Relaxed structures from a DFT study of an O vacancy holding one H in amorphous In-Ga-Zn oxide (In:Ga:Zn = 10:1:1)

They can include metastable forms and reference structures, such as a clean host or a free molecule. Learned potentials proposed many of the starting structures, and made any amorphous part.

A periodic cell (Ga6HIn60O104Zn6, charge +1), relaxed in r2SCAN:
177
Lattice="13.3636 0 0 0 13.3636 0 0 0 13.3636" pbc="T T T"
O 0.462 1.829 0.043
In 6.381 10.002 0.124
In 4.252 3.327 0.21
In 10.643 3.612 0.305
O 3.447 8.234 0.296
O 0.898 6.139 0.593
In 8.149 6.44 0.623
O 11.103 1.593 0.924
O 4.258 5.565 0.918
O 2.24 12.962 0.875
O 1.34 9.807 0.968
In 7.619 3.318 1.11
O 12.508 4.183 1.076
O 4.622 10.71 1.228
Zn 8.288 12.609 1.202
O 6.66 8.193 1.283
O 2.55 3.101 1.394
O 10.281 9.772 1.406
In 12.684 9.471 1.466
In 2.646 6.815 1.588
O 7.883 1.158 1.753
O 5.646 2.897 1.839
O 7.438 10.971 1.757
O 4.637 0.103 1.895
In 12.916 2.22 1.974
O 7.105 5.185 1.965
O 10.107 12.737 2.048
O 9.556 3.378 2.237
In 2.877 10.153 2.219
In 2.697 1.167 2.302
O 12.421 7.733 2.464
Zn 5.179 4.715 2.597
In 13.07 5.747 2.579
O 8.866 7.134 2.647
In 8.284 9.175 2.577
In 9.825 1.312 2.813
Zn 5.442 7.946 2.83
In 6.128 1.062 2.9
O 12.64 10.954 2.918
In 5.598 11.25 3.006
O 3.542 8.316 3.066
In 10.587 11.087 3.143
O 0.801 1.152 3.246
O 0.441 3.895 3.43
O 1.694 6.377 3.388
Zn 10.723 7.505 3.356
O 11.605 2.194 3.754
O 5.508 6.25 3.831
O 3.542 11.342 3.79
O 11.354 5.745 3.851
In 7.654 5.967 3.927
O 6.451 9.387 3.85
O 6.654 12.589 4.04
O 4.093 3.786 4.088
O 9.898 9.183 4.06
In 10.451 3.966 4.195
H 1.595 9.409 4.205
O 3.414 1.049 4.338
In 2.223 4.551 4.319
In 0.338 10.614 4.609
O 8.427 4.229 4.682
O 9.143 1.197 4.886
O 6.093 1.613 4.884
In 0.076 2.357 4.906
Ga 3.01 12.718 4.914
In 2.649 7.824 4.987
O 10.252 11.604 5.107
Ga 4.472 2.447 5.317
O 1.25 12.281 5.407
In 7.644 2.683 5.817
O 3.137 5.925 5.781
In 5.235 5.7 5.909
O 6.99 6.96 5.892
In 6.31 8.996 5.915
O 12.42 9.807 5.947
Ga 9.606 13.08 5.923
In 6.232 12.791 6.042
O 1.312 3.742 6.094
In 10.274 9.661 6.117
O 11.322 3.74 6.158
O 0.959 7.422 6.243
O 5.797 3.715 6.34
O 4.145 8.789 6.259
O 4.063 12.498 6.415
O 13.331 1.385 6.775
Ga 12.874 8.284 6.893
O 8.31 9.118 6.852
O 8.143 12.565 6.925
O 3.625 2.247 6.98
O 11.135 7.604 7.028
O 6.051 10.778 7.019
In 11.163 2.008 7.246
O 10.792 0.009 7.327
In 1.599 5.653 7.342
In 0.634 12.681 7.347
O 9.012 5.393 7.353
In 11.146 5.494 7.411
O 8.82 2.336 7.508
In 3.91 10.571 7.529
O 6.148 0.881 7.585
In 1.593 2.502 7.858
In 8.102 7.141 7.885
O 5.103 5.712 7.991
O 10.323 10.397 8.148
O 1.829 10.842 8.084
In 4.188 0.489 8.199
O 13.099 5.171 8.208
In 8.05 10.803 8.158
In 4.712 3.663 8.292
O 2.055 0.41 8.474
O 13.061 8.773 8.648
O 2.617 4.266 8.738
In 7.924 0.771 8.755
In 8.637 3.944 8.934
O 2.39 6.955 8.871
In 4.524 7.369 9.033
O 6.515 7.961 8.954
O 11.668 2.256 9.213
O 13.002 12.518 9.157
O 4.107 12.038 9.268
In 10.963 12.143 9.258
In 11.139 8.836 9.447
In 1.605 8.887 9.382
O 3.797 9.324 9.371
O 10.635 4.847 9.454
O 8.947 12.416 9.517
O 6.398 3.455 9.577
O 4.123 2.007 9.723
O 9.209 7.996 9.702
O 0.807 2.528 9.912
O 6.998 10.552 9.944
In 12.58 4.112 10.007
In 2.054 12.007 10
O 8.079 5.603 10.061
Zn 13.075 0.883 10.152
O 8.81 2.205 10.205
O 6.704 0.234 10.403
In 2.395 5.522 10.55
Ga 10.529 2.02 10.696
In 4.996 10.746 10.659
O 11.726 7.222 10.78
In 7.396 8.517 10.79
O 4.465 6.117 10.905
In 9.885 6.228 10.922
O 1.04 10.36 10.895
O 11.018 10.449 10.923
In 6.392 5.007 11.044
O 11.295 0.359 11.083
In 5.802 1.882 11.069
In 2.521 1.967 11.066
O 1.387 0.176 11.321
In 7.856 12.029 11.312
O 0.445 5.116 11.424
O 1.713 7.745 11.353
O 11.323 3.34 11.711
O 5.498 8.982 11.804
Zn 12.743 10.733 11.763
O 3.315 11.28 11.892
O 2.772 3.867 12.007
In 13.257 7.088 12.178
O 6.882 6.677 12.261
O 8.229 9.834 12.279
O 4.15 1.325 12.441
O 5.993 11.81 12.415
O 6.088 3.467 12.471
In 2.29 9.509 12.455
In 10.206 9.268 12.7
In 4.929 7.121 12.8
O 9.683 7.226 12.788
O 12.395 8.991 12.847
O 9.033 12.752 12.813
Ga 0.861 0.027 13.125
O 8.824 4.479 13.14
O 12.796 12.179 13.12
In 10.986 13.21 13.175
In 1.022 3.991 13.301
In 4.206 12.662 13.342

A periodic cell (Ga6HIn60O104Zn6, charge +1), relaxed in HSE06:
177
Lattice="13.3636 0 0 0 13.3636 0 0 0 13.3636" pbc="T T T"
O 0.44 1.842 0.035
In 6.396 10.006 0.128
In 4.26 3.303 0.191
In 10.65 3.595 0.309
O 3.428 8.227 0.299
O 0.9 6.121 0.577
In 8.134 6.422 0.627
O 2.244 12.992 0.833
O 11.097 1.584 0.924
O 4.25 5.571 0.921
O 1.351 9.831 0.983
O 12.511 4.169 1.073
In 7.655 3.309 1.203
O 4.64 10.711 1.234
Zn 8.317 12.604 1.218
O 2.563 3.074 1.348
O 6.674 8.206 1.296
O 10.256 9.755 1.425
In 12.709 9.444 1.485
In 2.641 6.794 1.582
O 7.886 1.148 1.795
O 5.665 2.898 1.819
O 7.442 10.966 1.771
O 4.625 0.144 1.853
In 12.909 2.217 1.968
O 7.115 5.184 1.992
O 10.115 12.731 2.085
In 2.909 10.118 2.214
In 2.7 1.163 2.282
O 9.581 3.345 2.278
O 12.413 7.702 2.437
Zn 5.172 4.707 2.592
In 13.07 5.725 2.574
In 8.294 9.166 2.572
O 8.852 7.13 2.663
In 9.84 1.293 2.84
Zn 5.45 7.929 2.838
In 6.108 1.052 2.894
O 12.634 10.91 2.935
In 5.613 11.214 3.013
O 3.541 8.294 3.071
O 0.807 1.15 3.215
In 10.592 11.073 3.153
Zn 10.719 7.491 3.349
O 0.459 3.885 3.424
O 1.685 6.372 3.373
O 11.627 2.192 3.769
O 11.36 5.724 3.826
O 5.526 6.235 3.849
O 3.55 11.33 3.767
In 7.656 5.967 3.94
O 6.459 9.379 3.858
O 4.055 3.773 4.064
O 9.897 9.181 4.071
O 6.577 12.597 4.058
In 10.465 3.96 4.209
H 1.605 9.423 4.198
O 3.416 1.026 4.32
In 2.213 4.568 4.331
In 0.339 10.609 4.619
O 8.446 4.253 4.703
O 9.147 1.193 4.888
O 6.099 1.654 4.854
In 0.117 2.327 4.878
Ga 3.026 12.696 4.899
In 2.649 7.832 4.992
O 10.259 11.602 5.116
Ga 4.466 2.45 5.295
O 1.265 12.261 5.414
In 7.638 2.702 5.799
O 3.13 5.938 5.773
In 5.229 5.719 5.919
O 6.97 6.984 5.912
In 6.301 9.006 5.912
Ga 9.597 13.078 5.921
O 12.427 9.806 5.955
O 1.31 3.736 6.086
In 10.28 9.666 6.121
In 6.225 12.761 6.061
O 11.272 3.761 6.187
O 4.136 8.819 6.235
O 5.782 3.736 6.324
O 0.975 7.441 6.261
O 4.058 12.476 6.416
O 13.341 1.382 6.748
Ga 12.875 8.287 6.904
O 8.308 9.133 6.865
O 8.137 12.54 6.912
O 3.634 2.241 6.964
O 11.147 7.597 7
O 6.044 10.761 7.034
In 11.181 2.021 7.235
O 10.75 0.049 7.335
In 1.601 5.668 7.349
In 0.665 12.679 7.348
O 9.004 5.437 7.402
In 11.138 5.509 7.425
O 8.772 2.359 7.5
In 3.904 10.563 7.539
O 6.142 0.839 7.587
In 1.603 2.502 7.835
In 8.103 7.184 7.884
O 5.046 5.724 7.981
O 1.839 10.85 8.112
In 4.183 0.481 8.185
O 13.102 5.185 8.196
O 10.326 10.397 8.155
In 8.05 10.811 8.165
In 4.711 3.667 8.267
O 2.062 0.413 8.464
In 7.928 0.787 8.747
O 2.618 4.264 8.714
O 13.056 8.766 8.662
In 8.632 3.962 8.933
O 2.376 6.95 8.905
O 6.521 7.899 9.02
In 4.517 7.359 9.065
O 12.971 12.538 9.111
O 11.682 2.284 9.195
In 10.949 12.159 9.231
O 4.116 12.035 9.277
In 1.594 8.887 9.41
O 3.798 9.313 9.366
O 10.656 4.865 9.455
In 11.142 8.861 9.475
O 8.938 12.421 9.509
O 6.377 3.485 9.559
O 4.12 2.005 9.692
O 9.217 7.996 9.703
O 0.819 2.535 9.881
In 12.593 4.125 9.989
O 7.008 10.55 9.951
In 2.079 12.004 10.01
Zn 13.077 0.889 10.118
O 8.11 5.553 10.145
O 8.83 2.221 10.168
O 6.74 0.275 10.416
In 2.399 5.482 10.531
Ga 10.541 2.054 10.671
In 5.003 10.73 10.661
O 11.723 7.251 10.813
In 7.408 8.519 10.812
O 4.444 6.117 10.916
In 9.902 6.244 10.912
O 1.041 10.387 10.902
O 11.012 10.442 10.942
In 5.786 1.899 11.038
In 2.527 1.964 11.034
In 6.38 5.013 11.049
O 11.285 0.387 11.059
O 1.391 0.185 11.296
In 7.85 12.05 11.308
O 0.456 5.127 11.403
O 1.697 7.793 11.37
O 11.316 3.36 11.708
O 5.509 8.983 11.817
Zn 12.736 10.737 11.779
O 3.33 11.265 11.893
O 2.757 3.848 11.989
In 13.271 7.091 12.175
O 6.85 6.662 12.291
O 8.235 9.818 12.289
O 4.149 1.314 12.399
O 6.037 3.47 12.424
O 5.995 11.803 12.405
In 2.279 9.528 12.471
In 10.205 9.249 12.727
In 4.907 7.127 12.797
O 9.653 7.216 12.786
O 9.048 12.718 12.816
O 12.392 8.994 12.874
Ga 0.859 0.051 13.101
O 12.786 12.221 13.096
In 10.984 13.238 13.135
O 8.82 4.44 13.217
In 1.026 3.98 13.291
In 4.208 12.67 13.326

A periodic cell (Ga6HIn60O104Zn6, net moment 1 μB), relaxed in r2SCAN:
177
Lattice="13.3636 0 0 0 13.3636 0 0 0 13.3636" pbc="T T T"
O 0.406 1.867 0.027
In 6.352 9.976 0.148
In 4.238 3.284 0.173
O 3.462 8.167 0.239
In 10.643 3.594 0.275
O 0.926 6.103 0.553
In 8.164 6.439 0.627
O 2.285 12.996 0.776
O 11.098 1.593 0.931
O 4.263 5.498 0.877
In 7.596 3.307 1.041
O 1.428 9.816 1.039
O 12.495 4.197 1.055
Zn 8.317 12.582 1.187
O 6.736 8.174 1.283
O 4.557 10.63 1.273
O 2.544 3.034 1.371
O 10.166 9.744 1.462
In 2.682 6.79 1.564
In 12.813 9.499 1.569
O 7.902 1.153 1.714
O 7.421 10.98 1.741
O 5.641 2.864 1.81
O 4.705 0.045 1.882
O 7.121 5.164 1.938
In 12.932 2.268 1.998
O 10.12 12.718 2.07
In 2.764 1.108 2.248
O 9.521 3.374 2.2
O 12.35 7.697 2.351
In 13.08 5.746 2.496
In 2.834 10.085 2.479
Zn 5.2 4.699 2.558
In 8.303 9.164 2.579
O 8.896 7.103 2.682
In 9.821 1.303 2.794
Zn 5.492 7.935 2.804
O 0.742 0.814 2.908
In 6.173 1.054 2.886
O 3.62 8.19 3.018
O 12.631 11.014 2.954
In 5.599 11.296 2.968
In 10.57 11.025 3.154
O 1.628 6.363 3.311
O 0.502 3.819 3.386
Zn 10.746 7.483 3.393
O 11.6 2.249 3.736
O 11.417 5.697 3.845
O 5.538 6.223 3.808
O 6.484 9.393 3.828
In 7.636 5.981 3.926
O 3.619 11.419 3.851
O 4.099 3.791 4.045
O 6.702 12.591 4.04
In 13.158 12.731 4.001
In 10.315 4.01 4.104
O 9.947 9.149 4.124
H 1.708 9.434 4.173
O 3.347 1.057 4.305
In 2.276 4.632 4.279
O 8.348 4.222 4.69
O 9.13 1.223 4.875
O 6.05 1.604 4.868
In 2.585 7.998 4.981
Ga 2.996 12.74 4.995
O 10.229 11.62 5.107
In 13.078 3.046 5.16
Ga 4.424 2.445 5.274
O 1.236 12.364 5.457
O 3.147 6.07 5.703
In 7.584 2.669 5.836
In 5.213 5.752 5.889
O 6.999 6.975 5.893
In 6.358 9.022 5.888
Ga 9.591 13.103 5.918
In 6.235 12.803 6.035
O 11.262 3.812 6.106
O 1.38 3.959 6.087
In 10.356 9.704 6.159
O 12.528 10.101 6.196
O 5.756 3.735 6.308
O 0.964 7.482 6.3
O 4.214 8.81 6.261
O 4.092 12.5 6.448
O 13.214 1.697 6.707
O 3.594 2.232 6.935
O 11.207 7.69 6.924
Ga 12.932 8.431 6.907
O 8.35 9.138 6.859
O 8.138 12.606 6.941
O 6.107 10.795 7.015
In 11.123 2.012 7.248
In 0.269 11.604 7.16
O 10.766 0.008 7.334
O 9.065 5.444 7.349
In 1.641 5.716 7.338
In 11.176 5.599 7.413
O 8.83 2.365 7.491
In 3.988 10.536 7.538
O 6.149 0.924 7.575
In 1.565 2.429 7.778
In 8.129 7.179 7.874
O 5.083 5.713 7.965
O 1.891 10.648 8.086
In 4.173 0.489 8.199
O 13.102 5.195 8.168
O 10.328 10.418 8.208
In 8.07 10.822 8.162
In 4.726 3.655 8.26
O 2.096 0.465 8.62
O 2.626 4.236 8.689
O 13.077 8.825 8.708
In 7.926 0.779 8.754
In 8.681 3.961 8.93
O 2.407 6.93 8.927
In 4.555 7.348 9.049
O 6.551 7.923 8.993
O 13.024 12.408 9
O 11.674 2.246 9.198
O 4.108 11.996 9.233
In 10.963 12.169 9.319
O 10.673 4.876 9.447
O 3.847 9.288 9.389
O 6.454 3.466 9.541
In 1.636 8.849 9.475
In 11.164 8.888 9.522
O 8.941 12.424 9.531
O 4.202 2.05 9.698
O 9.251 7.999 9.708
Zn 13.144 0.847 9.928
O 0.8 2.559 9.863
O 7.012 10.539 9.944
In 2.006 12.05 9.892
In 12.606 4.108 9.969
O 8.128 5.601 10.071
O 8.851 2.196 10.187
O 6.714 0.217 10.402
In 2.423 5.421 10.509
Ga 10.571 1.989 10.685
In 5.004 10.726 10.65
O 11.75 7.261 10.835
In 7.432 8.518 10.81
In 2.534 1.904 10.941
O 4.486 6.052 10.882
In 9.921 6.237 10.937
O 1.071 10.419 10.907
O 11.347 0.319 11.027
In 6.439 4.986 11.032
O 11.043 10.479 10.994
In 5.831 1.876 11.057
O 1.329 0.183 11.286
In 7.866 12.006 11.326
O 0.463 5.132 11.388
O 1.719 7.816 11.403
O 11.346 3.321 11.695
O 5.525 8.962 11.808
Zn 12.789 10.737 11.825
O 3.356 11.284 11.873
O 2.768 3.795 11.961
In 13.293 7.113 12.213
O 6.894 6.653 12.258
O 8.251 9.838 12.293
O 4.169 1.3 12.393
O 6.015 11.785 12.429
O 6.117 3.448 12.467
In 2.341 9.567 12.518
In 4.928 7.075 12.75
O 9.692 7.231 12.8
In 10.232 9.272 12.764
O 9.062 12.774 12.799
O 12.419 9.037 12.938
Ga 0.862 0.085 13.097
O 8.839 4.478 13.104
In 1.008 3.957 13.229
O 12.821 12.206 13.162
In 11.017 13.219 13.157
In 4.226 12.626 13.321

A periodic cell (Ga6HIn60O104Zn6, net moment 1 μB), relaxed in HSE06:
177
Lattice="13.3636 0 0 0 13.3636 0 0 0 13.3636" pbc="T T T"
O 0.397 1.883 0.02
In 6.372 9.981 0.149
In 4.25 3.267 0.159
O 3.441 8.154 0.23
In 10.651 3.57 0.28
O 0.924 6.087 0.531
In 8.148 6.426 0.635
O 2.301 13.021 0.729
O 11.099 1.578 0.93
O 4.259 5.497 0.877
O 1.445 9.841 1.049
In 7.616 3.296 1.097
O 12.498 4.181 1.055
Zn 8.351 12.572 1.205
O 2.562 3.009 1.335
O 6.751 8.184 1.293
O 4.585 10.618 1.278
O 10.128 9.745 1.485
In 2.681 6.771 1.551
In 12.849 9.479 1.593
O 7.902 1.144 1.746
O 4.704 0.06 1.85
O 5.654 2.862 1.797
O 7.418 10.979 1.753
In 12.935 2.262 2.003
O 7.132 5.158 1.961
O 10.119 12.71 2.125
In 2.766 1.099 2.226
O 9.53 3.34 2.225
O 12.356 7.678 2.33
In 13.08 5.73 2.483
In 2.874 10.057 2.463
Zn 5.195 4.694 2.554
In 8.307 9.16 2.583
O 8.882 7.102 2.7
In 9.832 1.287 2.816
Zn 5.499 7.928 2.809
O 0.75 0.796 2.861
In 6.158 1.044 2.881
O 3.618 8.167 3.012
O 12.633 10.989 2.959
In 5.613 11.278 2.97
In 10.586 11.014 3.183
O 1.62 6.339 3.275
O 0.511 3.809 3.393
Zn 10.75 7.477 3.379
O 11.609 2.267 3.737
O 11.423 5.681 3.815
O 5.556 6.214 3.821
O 6.494 9.391 3.837
O 3.625 11.404 3.825
In 7.636 5.982 3.936
O 4.069 3.791 4.037
In 13.167 12.735 3.981
In 10.324 4.01 4.096
O 9.959 9.138 4.135
O 6.637 12.601 4.064
H 1.713 9.42 4.178
O 3.367 1.032 4.28
In 2.267 4.651 4.29
O 8.378 4.254 4.714
O 6.063 1.649 4.841
O 9.137 1.221 4.881
In 2.596 8.023 4.999
Ga 3.009 12.719 4.974
O 10.154 11.583 5.128
In 13.071 3.079 5.163
Ga 4.422 2.444 5.252
O 1.248 12.355 5.437
O 3.143 6.095 5.689
In 7.585 2.693 5.817
In 5.204 5.764 5.893
O 6.979 6.992 5.913
In 6.354 9.032 5.886
Ga 9.578 13.098 5.919
O 11.255 3.826 6.111
O 1.371 3.992 6.088
In 6.227 12.784 6.057
O 4.216 8.845 6.245
In 10.353 9.693 6.171
O 12.522 10.102 6.234
O 5.753 3.753 6.301
O 0.986 7.511 6.331
O 4.086 12.479 6.443
O 13.214 1.739 6.703
O 3.593 2.231 6.914
O 11.217 7.676 6.895
Ga 12.929 8.43 6.928
O 8.34 9.144 6.879
O 6.107 10.786 7.028
O 8.127 12.61 6.954
In 0.295 11.601 7.14
In 11.122 2.029 7.238
O 10.731 0.044 7.337
In 1.64 5.737 7.345
O 9.063 5.476 7.398
In 11.173 5.607 7.429
O 8.796 2.39 7.481
In 3.987 10.531 7.548
O 6.128 0.891 7.582
In 1.572 2.438 7.759
In 8.124 7.209 7.875
O 5.019 5.722 7.951
O 1.89 10.641 8.094
In 4.152 0.481 8.179
In 4.726 3.656 8.237
O 13.101 5.211 8.165
O 10.32 10.41 8.222
In 8.07 10.832 8.17
O 2.086 0.456 8.589
In 7.926 0.785 8.741
O 2.629 4.233 8.664
O 13.063 8.793 8.736
In 8.681 3.972 8.935
O 2.393 6.923 8.967
O 12.999 12.415 8.95
In 4.547 7.333 9.081
O 6.557 7.847 9.059
O 11.687 2.272 9.177
O 4.101 11.992 9.24
In 10.953 12.176 9.293
O 3.853 9.276 9.381
O 6.425 3.494 9.535
O 10.693 4.892 9.453
In 1.624 8.854 9.491
O 8.937 12.424 9.529
In 11.16 8.905 9.559
O 4.189 2.042 9.669
O 9.257 7.991 9.713
O 0.814 2.565 9.838
Zn 13.154 0.851 9.879
O 7.014 10.536 9.946
In 2.009 12.056 9.877
In 12.618 4.117 9.956
O 8.87 2.203 10.145
O 8.159 5.542 10.156
O 6.753 0.255 10.416
In 2.43 5.368 10.485
Ga 10.582 2.011 10.655
In 5.006 10.71 10.651
In 7.443 8.525 10.827
In 2.538 1.903 10.923
O 4.467 6.045 10.893
In 9.931 6.249 10.938
O 11.74 7.282 10.884
O 1.076 10.457 10.901
O 11.336 0.333 10.991
In 5.813 1.889 11.027
In 6.43 4.985 11.047
O 11.042 10.472 11.012
O 1.339 0.197 11.261
In 7.865 12.022 11.324
O 0.48 5.136 11.368
O 1.687 7.882 11.423
O 11.338 3.324 11.693
O 5.54 8.962 11.819
Zn 12.789 10.738 11.839
O 2.76 3.776 11.949
O 3.381 11.264 11.885
In 13.304 7.115 12.213
O 6.864 6.634 12.288
O 8.26 9.83 12.295
O 4.174 1.296 12.358
O 6.091 3.44 12.441
O 6.023 11.779 12.418
In 2.336 9.588 12.529
In 4.911 7.08 12.745
O 9.659 7.229 12.803
In 10.23 9.259 12.8
O 9.084 12.738 12.804
O 12.413 9.05 12.972
Ga 0.867 0.109 13.075
O 12.817 12.25 13.132
In 11.021 13.248 13.109
In 1.013 3.948 13.221
O 8.842 4.446 13.168
In 4.238 12.636 13.3

A periodic cell (Ga6HIn60O104Zn6, charge -1), relaxed in r2SCAN:
177
Lattice="13.3636 0 0 0 13.3636 0 0 0 13.3636" pbc="T T T"
In 4.222 12.68 0.01
In 4.252 3.359 0.191
O 3.607 8.262 0.192
In 6.338 9.986 0.162
In 10.639 3.598 0.302
O 0.906 6.144 0.534
In 8.131 6.437 0.628
O 2.252 13.037 0.823
O 11.105 1.584 0.929
O 4.189 5.586 0.907
O 12.506 4.181 1.045
O 1.44 9.311 1.022
In 7.625 3.321 1.134
Zn 8.333 12.572 1.238
O 6.684 8.198 1.313
O 4.599 10.76 1.3
O 2.541 3.082 1.354
O 10.176 9.77 1.436
In 2.569 7.047 1.509
In 12.768 9.375 1.49
O 7.905 1.146 1.753
O 5.648 2.897 1.822
O 7.437 10.959 1.769
O 4.608 0.148 1.92
In 12.927 2.234 1.951
O 7.077 5.18 1.958
O 10.162 12.709 2.079
O 9.565 3.372 2.245
O 12.203 7.564 2.186
In 2.7 1.177 2.321
In 2.829 10.325 2.36
In 13.023 5.71 2.542
Zn 5.126 4.751 2.552
In 8.311 9.142 2.576
O 8.854 7.08 2.654
In 9.842 1.297 2.821
Zn 5.387 7.98 2.832
In 6.145 1.055 2.896
H 1.539 11.395 2.888
O 3.506 8.384 3.028
O 12.642 10.672 3.06
In 5.699 11.202 3.079
O 0.792 1.157 3.221
In 10.64 11.027 3.173
O 1.596 6.431 3.286
O 0.446 3.895 3.4
Zn 10.691 7.448 3.369
O 11.618 2.203 3.748
O 5.49 6.263 3.804
O 11.372 5.728 3.928
In 7.619 5.959 3.942
O 6.506 9.334 3.893
O 4.027 3.795 4.045
O 6.752 12.631 4.039
O 9.904 9.115 4.091
O 3.872 11.236 4.093
In 10.435 3.953 4.222
In 2.194 4.647 4.279
O 3.383 1.019 4.369
In 0.642 10.301 4.632
O 8.405 4.208 4.671
O 9.149 1.225 4.886
O 6.058 1.629 4.877
In 0.107 2.358 4.884
In 2.237 7.925 4.861
Ga 3.076 12.656 4.958
O 10.105 11.577 5.087
Ga 4.426 2.468 5.287
O 1.322 12.173 5.422
O 3.042 6.098 5.685
In 7.595 2.705 5.842
In 5.142 5.79 5.862
O 7.004 6.932 5.886
O 12.415 9.783 5.94
Ga 9.59 13.096 5.911
In 6.353 8.993 5.97
In 6.24 12.836 6.033
O 1.345 3.745 6.054
In 10.282 9.674 6.119
O 11.327 3.73 6.17
O 0.629 7.152 6.184
O 5.742 3.773 6.267
O 4.093 12.55 6.511
O 4.367 8.646 6.716
O 13.355 1.382 6.752
Ga 12.803 8.275 6.925
O 8.325 9.117 6.883
O 3.619 2.264 6.974
O 6.113 10.849 7
O 8.145 12.64 6.966
In 11.189 1.989 7.231
O 11.056 7.623 7.205
O 9.041 5.378 7.347
In 1.563 5.642 7.321
In 0.68 12.644 7.316
O 10.813 13.358 7.291
In 11.172 5.486 7.432
O 8.823 2.342 7.499
O 6.161 0.956 7.581
In 3.985 10.607 7.597
In 1.591 2.506 7.842
O 5.046 5.724 7.934
In 8.138 7.13 7.888
O 1.883 10.849 8.13
In 4.203 0.524 8.218
In 4.711 3.686 8.247
O 13.096 5.073 8.225
O 10.31 10.419 8.151
In 8.064 10.84 8.156
O 2.062 0.415 8.476
O 2.605 4.287 8.708
In 4.5 7.52 8.74
O 13.068 8.812 8.661
In 7.927 0.78 8.757
O 2.365 7.006 8.798
In 8.668 3.935 8.932
O 6.54 7.922 8.963
O 13.013 12.516 9.118
O 11.664 2.226 9.21
O 4.15 12.081 9.321
In 10.979 12.136 9.259
In 11.128 8.832 9.437
In 1.608 8.917 9.405
O 6.415 3.458 9.515
O 10.641 4.842 9.485
O 3.781 9.372 9.489
O 8.967 12.439 9.544
O 4.129 2.051 9.716
O 9.208 8.001 9.732
O 0.812 2.523 9.898
O 7.002 10.574 9.934
In 12.583 4.085 10.031
O 8.094 5.595 10.037
In 2.088 12.011 10.018
Zn 13.096 0.869 10.115
O 8.821 2.199 10.211
O 6.717 0.245 10.42
In 2.413 5.584 10.503
Ga 10.537 1.985 10.698
In 5.011 10.758 10.711
O 4.471 6.124 10.826
O 11.724 7.231 10.794
In 7.395 8.536 10.786
In 6.357 5.038 10.947
In 9.878 6.236 10.932
O 1.057 10.377 10.938
O 11.026 10.465 10.908
O 11.322 0.337 11.092
In 5.811 1.906 11.057
In 2.53 1.988 11.058
O 1.391 0.192 11.297
O 1.708 7.739 11.337
In 7.869 12.023 11.333
O 0.458 5.127 11.395
O 11.325 3.305 11.716
O 5.556 8.993 11.81
Zn 12.739 10.733 11.77
O 3.321 11.297 11.934
O 2.785 3.889 11.974
O 6.903 6.651 12.239
In 13.253 7.099 12.187
O 8.232 9.865 12.282
O 4.168 1.336 12.423
O 6.069 3.514 12.42
In 2.335 9.492 12.468
O 6.006 11.818 12.45
In 4.94 7.044 12.724
In 10.192 9.274 12.734
O 9.662 7.23 12.792
O 9.049 12.758 12.836
O 12.362 9.033 12.856
Ga 0.864 0.072 13.096
O 12.829 12.185 13.139
O 8.827 4.468 13.153
In 11.007 13.194 13.19
In 1.051 4.024 13.278
O 0.432 1.864 13.358
